Relaxed structures: Fm-3m Pt(111) on Pna21 BeSiN2(010)

10 cells of Pt(111) on 3 of BeSiN2(010), with [1-21] along [100]; the film is strained by +3.1% and +0.7% in the plane and −2.3% along its normal. The learned potential PET-MAD placed the film on the substrate, for up to three pairs of terminations. DFT then relaxed up to 6 Å on each side of the interface, with the rest of the substrate held and the rest of the film rigid, and the same atoms of each slab alone.

The interface (Be36N72Pt60Si36), relaxed in r2SCAN+rVV10:
204
Lattice="0 4.9695 0 -14.0166 0 0 0 0 43.2" pbc="T T F"
N -13.398 0.455 7.226
N -8.725 0.455 7.226
N -4.053 0.455 7.226
N -11.029 2.101 7.162
N -6.357 2.101 7.162
N -1.684 2.101 7.162
Si -11.762 0.672 7.415
Si -7.089 0.672 7.415
Si -2.417 0.672 7.415
Be -9.466 1.942 7.37
Be -4.794 1.942 7.37
Be -0.122 1.942 7.37
Be -11.666 2.931 8.516
Be -6.993 2.931 8.516
Be -2.321 2.931 8.516
N -13.445 2.904 8.607
N -8.773 2.904 8.607
N -4.101 2.904 8.607
Si -14.007 4.538 8.569
Si -9.334 4.538 8.569
Si -4.662 4.538 8.569
N -11.081 4.565 8.558
N -6.409 4.565 8.558
N -1.736 4.565 8.558
N -13.457 0.411 10.017
N -8.784 0.411 10.017
N -4.112 0.411 10.017
Si -14.013 2.058 10.041
Si -9.341 2.058 10.041
Si -4.669 2.058 10.041
Be -11.682 0.413 10.075
Be -7.01 0.413 10.075
Be -2.338 0.413 10.075
N -11.086 2.089 10.054
N -6.414 2.089 10.054
N -1.741 2.089 10.054
N -13.423 2.878 11.448
N -8.751 2.878 11.448
N -4.079 2.878 11.448
Si -11.678 2.907 11.462
Si -7.006 2.907 11.462
Si -2.333 2.907 11.462
N -11.116 4.547 11.48
N -6.444 4.547 11.48
N -1.772 4.547 11.48
Be -14.015 4.559 11.463
Be -9.343 4.559 11.463
Be -4.671 4.559 11.463
N -13.426 0.394 12.914
Si -11.678 0.422 12.896
N -8.754 0.394 12.914
Si -7.006 0.422 12.896
N -4.082 0.394 12.914
Si -2.333 0.422 12.896
Be -14.015 2.075 12.895
N -11.116 2.062 12.879
Be -9.343 2.075 12.895
N -6.444 2.062 12.879
Be -4.671 2.075 12.895
N -1.772 2.062 12.879
N -13.452 2.907 14.35
Be -11.679 2.895 14.333
N -8.78 2.907 14.35
Be -7.007 2.895 14.333
N -4.108 2.907 14.35
Be -2.335 2.895 14.333
Si -14.014 4.548 14.332
Si -9.342 4.548 14.332
Si -4.669 4.548 14.332
N -11.09 4.576 14.315
N -6.418 4.576 14.315
N -1.746 4.576 14.315
N -13.452 0.422 15.748
N -8.78 0.422 15.748
N -4.108 0.422 15.748
Be -11.679 0.41 15.765
Be -7.007 0.41 15.765
Be -2.335 0.41 15.765
Si -14.014 2.063 15.766
N -11.09 2.091 15.783
Si -9.342 2.063 15.766
N -6.418 2.091 15.783
Si -4.669 2.063 15.766
N -1.746 2.091 15.783
N -13.426 2.878 17.184
Si -11.678 2.907 17.201
N -8.754 2.878 17.184
Si -7.006 2.907 17.201
N -4.082 2.878 17.184
Si -2.333 2.907 17.201
N -11.116 4.547 17.219
N -6.444 4.547 17.219
N -1.772 4.547 17.219
Be -14.015 4.559 17.202
Be -9.343 4.559 17.202
Be -4.671 4.559 17.202
N -13.427 0.397 18.642
Si -11.677 0.421 18.636
N -8.755 0.387 18.643
Si -7.005 0.42 18.636
Si -2.334 0.425 18.634
N -11.114 2.062 18.622
Be -9.344 2.064 18.629
N -6.446 2.063 18.622
Be -4.674 2.071 18.633
N -1.772 2.065 18.618
Be 0 2.072 18.618
N -4.083 0.394 18.651
N -1.745 4.58 20.049
N -13.45 2.905 20.061
Be -11.684 2.898 20.073
N -8.789 2.889 20.093
Be -7.007 2.897 20.08
N -4.109 2.902 20.088
Be -2.344 2.908 20.065
Si -14.014 4.545 20.053
Si -9.346 4.531 20.051
Si -4.674 4.542 20.065
N -11.092 4.569 20.051
N -6.419 4.571 20.051
N -13.425 0.433 21.463
N -8.765 0.413 21.459
Be -7.015 0.434 21.523
N -4.105 0.418 21.488
Be -2.352 0.451 21.52
Si -9.371 2.024 21.499
Si -4.663 2.043 21.509
Si -0.016 2.045 21.456
N -6.4 2.076 21.53
N -1.747 2.085 21.505
Be -11.669 0.43 21.55
N -11.11 2.069 21.555
Be -9.352 4.45 22.744
N -8.707 2.885 22.84
N -13.474 2.956 22.808
N -3.998 2.964 22.821
Be -4.757 4.511 22.824
N -1.698 4.603 22.833
Be -0.049 4.553 22.79
Si -6.967 2.93 22.937
Si -11.722 2.955 22.943
Si -2.249 2.991 22.905
N -10.991 4.503 22.852
N -6.449 4.561 22.877
Pt -0.457 2.52 24.718
Pt -7.433 4.938 24.804
Pt -1.925 0.071 24.853
Pt -8.962 2.415 24.883
Pt -3.481 2.447 24.867
Pt -10.415 4.9 24.868
Pt -6.208 2.359 25.037
Pt -13.178 0.019 25.054
Pt -11.675 2.332 25.112
Pt -4.702 4.94 25.122
Pt -8.901 0.735 27.023
Pt -1.884 3.279 27.065
Pt -3.252 0.812 27.168
Pt -0.519 0.838 27.178
Pt -13.117 3.246 27.233
Pt -10.276 3.232 27.24
Pt -7.532 3.264 27.239
Pt -11.696 0.694 27.293
Pt -6.141 0.739 27.293
Pt -4.724 3.215 27.257
Pt -13.112 1.608 29.431
Pt -10.275 1.599 29.412
Pt -7.532 1.612 29.42
Pt -4.684 1.6 29.433
Pt -1.894 1.662 29.376
Pt -8.904 4.14 29.413
Pt -3.27 4.121 29.388
Pt -0.511 4.122 29.394
Pt -11.705 4.06 29.462
Pt -6.093 4.073 29.46
Pt -11.709 2.462 31.608
Pt -8.905 2.462 31.608
Pt -6.102 2.462 31.608
Pt -3.299 2.462 31.608
Pt -0.495 2.462 31.608
Pt -13.11 4.947 31.608
Pt -10.307 4.947 31.608
Pt -7.504 4.947 31.608
Pt -4.7 4.947 31.608
Pt -1.897 4.947 31.608
Pt -11.707 0.815 33.802
Pt -8.904 0.815 33.802
Pt -6.101 0.815 33.802
Pt -3.297 0.815 33.802
Pt -0.494 0.815 33.802
Pt -13.109 3.299 33.802
Pt -10.306 3.299 33.802
Pt -7.502 3.299 33.802
Pt -4.699 3.299 33.802
Pt -1.896 3.299 33.802
Pt -13.107 1.648 36.035
Pt -10.304 1.648 36.035
Pt -7.5 1.648 36.035
Pt -4.697 1.648 36.035
Pt -1.894 1.648 36.035
Pt -11.705 4.133 36.035
Pt -8.902 4.133 36.035
Pt -6.099 4.133 36.035
Pt -3.295 4.133 36.035
Pt -0.492 4.133 36.035

The strained slab of Fm-3m Pt(111) alone (Pt60), relaxed in r2SCAN+rVV10:
60
Lattice="0 4.9695 0 -14.0166 0 0 0 0 25.6" pbc="T T F"
Pt -11.703 2.399 7.31
Pt -8.9 2.399 7.31
Pt -6.097 2.399 7.31
Pt -3.293 2.399 7.31
Pt -0.49 2.399 7.31
Pt -13.105 4.883 7.31
Pt -10.302 4.883 7.31
Pt -7.498 4.883 7.31
Pt -4.695 4.883 7.31
Pt -1.892 4.883 7.31
Pt -11.704 0.756 9.536
Pt -8.901 0.756 9.536
Pt -6.098 0.756 9.536
Pt -3.294 0.756 9.536
Pt -0.491 0.756 9.536
Pt -13.106 3.241 9.536
Pt -10.303 3.241 9.536
Pt -7.499 3.241 9.536
Pt -4.696 3.241 9.536
Pt -1.893 3.241 9.536
Pt -13.107 1.593 11.719
Pt -10.303 1.593 11.719
Pt -7.5 1.593 11.719
Pt -4.697 1.593 11.719
Pt -1.893 1.593 11.719
Pt -11.705 4.078 11.719
Pt -8.902 4.078 11.719
Pt -6.098 4.078 11.719
Pt -3.295 4.078 11.719
Pt -0.492 4.078 11.719
Pt -11.705 2.434 13.897
Pt -8.901 2.434 13.897
Pt -6.098 2.434 13.897
Pt -3.295 2.434 13.897
Pt -0.492 2.434 13.897
Pt -13.106 4.919 13.897
Pt -10.303 4.919 13.897
Pt -7.5 4.919 13.897
Pt -4.696 4.919 13.897
Pt -1.893 4.919 13.897
Pt -11.703 0.787 16.091
Pt -8.9 0.787 16.091
Pt -6.097 0.787 16.091
Pt -3.294 0.787 16.091
Pt -0.49 0.787 16.091
Pt -13.105 3.272 16.091
Pt -10.302 3.272 16.091
Pt -7.499 3.272 16.091
Pt -4.695 3.272 16.091
Pt -1.892 3.272 16.091
Pt -13.103 1.621 18.324
Pt -10.3 1.621 18.324
Pt -7.496 1.621 18.324
Pt -4.693 1.621 18.324
Pt -1.89 1.621 18.324
Pt -11.701 4.106 18.324
Pt -8.898 4.106 18.324
Pt -6.095 4.106 18.324
Pt -3.291 4.106 18.324
Pt -0.488 4.106 18.324

The interface (Be36N72Pt60Si36), relaxed in r2SCAN+rVV10:
204
Lattice="0 4.9695 0 -14.0166 0 0 0 0 43.2" pbc="T T F"
N -13.432 2.895 7.158
N -8.76 2.895 7.158
N -4.087 2.895 7.158
N -11.046 4.52 7.224
N -6.373 4.52 7.224
N -1.701 4.52 7.224
Si -11.831 3.055 7.386
Si -7.159 3.055 7.386
Si -2.487 3.055 7.386
Be -9.44 4.339 7.38
Be -4.768 4.339 7.38
Be -0.096 4.339 7.38
Be -14.013 2.042 8.498
N -11.097 2.042 8.547
Be -9.341 2.042 8.498
N -6.425 2.042 8.547
Be -4.668 2.042 8.498
N -1.753 2.042 8.547
N -13.422 0.374 8.598
Si -11.676 0.424 8.57
N -8.75 0.374 8.598
Si -7.004 0.424 8.57
N -4.078 0.374 8.598
Si -2.332 0.424 8.57
N -13.448 2.905 10.05
N -8.776 2.905 10.05
N -4.103 2.905 10.05
Si -14.013 4.543 10.04
Si -9.341 4.543 10.04
Si -4.669 4.543 10.04
N -11.092 4.585 10.015
N -6.42 4.585 10.015
N -1.748 4.585 10.015
Be -11.687 2.905 10.071
Be -7.014 2.905 10.071
Be -2.342 2.905 10.071
N -13.452 0.425 11.443
N -8.78 0.425 11.443
N -4.108 0.425 11.443
Be -11.679 0.41 11.456
Be -7.007 0.41 11.456
Be -2.335 0.41 11.456
Si -14.014 2.063 11.457
N -11.09 2.091 11.474
Si -9.342 2.063 11.457
N -6.418 2.091 11.474
Si -4.669 2.063 11.457
N -1.746 2.091 11.474
N -13.426 2.878 12.875
Si -11.678 2.907 12.892
N -8.754 2.878 12.875
Si -7.006 2.907 12.892
N -4.082 2.878 12.875
Si -2.333 2.907 12.892
N -11.116 4.547 12.91
N -6.444 4.547 12.91
N -1.772 4.547 12.91
Be -14.015 4.559 12.893
Be -9.343 4.559 12.893
Be -4.671 4.559 12.893
N -13.426 0.394 14.343
Si -11.678 0.422 14.326
N -8.754 0.394 14.343
Si -7.006 0.422 14.326
N -4.082 0.394 14.343
Si -2.333 0.422 14.326
Be -14.015 2.075 14.325
N -11.116 2.062 14.308
Be -9.343 2.075 14.325
N -6.444 2.062 14.308
Be -4.671 2.075 14.325
N -1.772 2.062 14.308
N -11.09 4.576 15.744
N -6.418 4.576 15.744
N -1.746 4.576 15.744
N -13.452 2.907 15.779
Be -11.679 2.895 15.763
N -8.78 2.907 15.779
Be -7.007 2.895 15.763
N -4.108 2.907 15.779
Be -2.335 2.895 15.763
Si -14.014 4.548 15.761
Si -9.342 4.548 15.761
Si -4.669 4.548 15.761
N -13.452 0.422 17.178
Be -11.679 0.41 17.194
N -8.78 0.422 17.178
Be -7.007 0.41 17.194
N -4.108 0.422 17.178
Be -2.335 0.41 17.194
Si -14.014 2.063 17.195
N -11.09 2.091 17.213
Si -9.342 2.063 17.195
N -6.418 2.091 17.213
Si -4.669 2.063 17.195
N -1.746 2.091 17.213
N -13.428 2.88 18.618
Si -11.678 2.905 18.634
N -8.755 2.877 18.614
Si -7.006 2.906 18.625
N -4.082 2.879 18.62
Si -2.332 2.912 18.631
N -11.114 4.546 18.645
N -6.442 4.546 18.639
Be -14.014 4.559 18.625
Be -9.344 4.555 18.623
Be -4.672 4.556 18.628
N -1.77 4.553 18.638
Si -2.334 0.437 20.043
N -11.112 2.062 20.047
N -6.437 2.06 20.032
N -13.428 0.397 20.076
Si -11.68 0.425 20.056
N -8.753 0.386 20.074
Si -7 0.421 20.051
N -4.082 0.392 20.08
Be -9.349 2.058 20.056
Be -4.675 2.067 20.067
N -1.773 2.077 20.051
Be 0.001 2.072 20.07
N -13.423 2.921 21.526
N -8.755 2.908 21.492
Be -7.021 2.908 21.484
Be -2.358 2.939 21.548
Si -9.361 4.511 21.472
Si -4.657 4.534 21.507
Si -0.008 4.533 21.484
N -11.097 4.568 21.48
N -6.394 4.557 21.462
N -1.745 4.587 21.462
Be -11.67 2.919 21.553
N -4.114 2.91 21.558
Be -2.336 0.588 22.725
N -8.696 0.395 22.813
Be -11.724 0.508 22.814
Be -7.033 0.453 22.768
N -3.995 0.485 22.831
N -10.99 2.01 22.836
N -6.497 2.017 22.817
N -13.442 0.441 22.852
Si -9.262 2.03 22.905
Si -14.005 2.086 22.942
Si -4.768 2.054 22.94
N -1.707 2.108 22.861
Pt -7.48 2.522 24.678
Pt -0.387 0.057 24.847
Pt -3.404 0.068 24.878
Pt -10.508 2.514 24.868
Pt -1.97 2.58 24.878
Pt -8.921 4.915 24.858
Pt -13.209 2.615 25.032
Pt -11.68 0.006 25.127
Pt -6.172 0.009 25.065
Pt -4.681 2.629 25.112
Pt -8.874 3.329 27.019
Pt -1.884 0.947 27.103
Pt -10.248 0.861 27.215
Pt -7.513 0.905 27.205
Pt -3.232 3.464 27.202
Pt -0.512 3.485 27.218
Pt -13.101 0.926 27.262
Pt -4.707 0.906 27.258
Pt -11.677 3.317 27.273
Pt -6.133 3.368 27.273
Pt -11.675 1.744 29.444
Pt -8.887 1.796 29.386
Pt -6.092 1.762 29.442
Pt -3.27 1.808 29.396
Pt -0.494 1.808 29.401
Pt -10.253 4.237 29.417
Pt -13.081 4.252 29.442
Pt -7.52 4.256 29.424
Pt -4.682 4.255 29.441
Pt -1.88 4.325 29.42
Pt -11.695 0.142 31.61
Pt -8.891 0.142 31.61
Pt -6.088 0.142 31.61
Pt -3.285 0.142 31.61
Pt -0.481 0.142 31.61
Pt -13.096 2.627 31.61
Pt -10.293 2.627 31.61
Pt -7.49 2.627 31.61
Pt -4.686 2.627 31.61
Pt -1.883 2.627 31.61
Pt -13.095 0.979 33.804
Pt -10.292 0.979 33.804
Pt -7.488 0.979 33.804
Pt -4.685 0.979 33.804
Pt -1.882 0.979 33.804
Pt -11.693 3.464 33.804
Pt -8.89 3.464 33.804
Pt -6.087 3.464 33.804
Pt -3.283 3.464 33.804
Pt -0.48 3.464 33.804
Pt -11.691 1.813 36.037
Pt -8.888 1.813 36.037
Pt -6.085 1.813 36.037
Pt -3.281 1.813 36.037
Pt -0.478 1.813 36.037
Pt -13.093 4.298 36.037
Pt -10.29 4.298 36.037
Pt -7.486 4.298 36.037
Pt -4.683 4.298 36.037
Pt -1.88 4.298 36.037
